Relaxed structures from a DFT study of gaseous SeO2Cl2; name: dichlorodioxoselenium

They can include metastable forms and fragments. An ion may have rearranged or come apart. Learned potentials proposed many of the starting structures.

The neutral form of SeO2Cl2 (2 Cl, 2 O and 1 Se atoms, singlet), relaxed in ωB97X-D3(BJ):
5
pbc="F F F"
Se 0.223 0.087 -0.071
O 1.26 -0.92 -0.712
O 0.535 1.623 0.141
Cl -0.412 -0.722 1.795
Cl -1.606 -0.069 -1.152

The cation of SeO2Cl2 (2 Cl, 2 O and 1 Se atoms, charge +1, doublet), relaxed in ωB97X-D3(BJ):
5
pbc="F F F"
Se 0.131 -0.06 -0.07
O 1.373 -0.732 -0.755
O 0.465 1.623 0.073
Cl -0.313 -0.672 1.848
Cl -1.655 -0.158 -1.095

The anion of SeO2Cl2 (2 Cl, 2 O and 1 Se atoms, charge -1, doublet), relaxed in ωB97X-D3(BJ):
5
pbc="F F F"
Se -0.034 0.095 -0.016
O -1.523 0.417 -0.528
O 0.874 1.401 0.213
Cl 1.018 -1.067 -1.868
Cl -0.335 -0.846 2.199
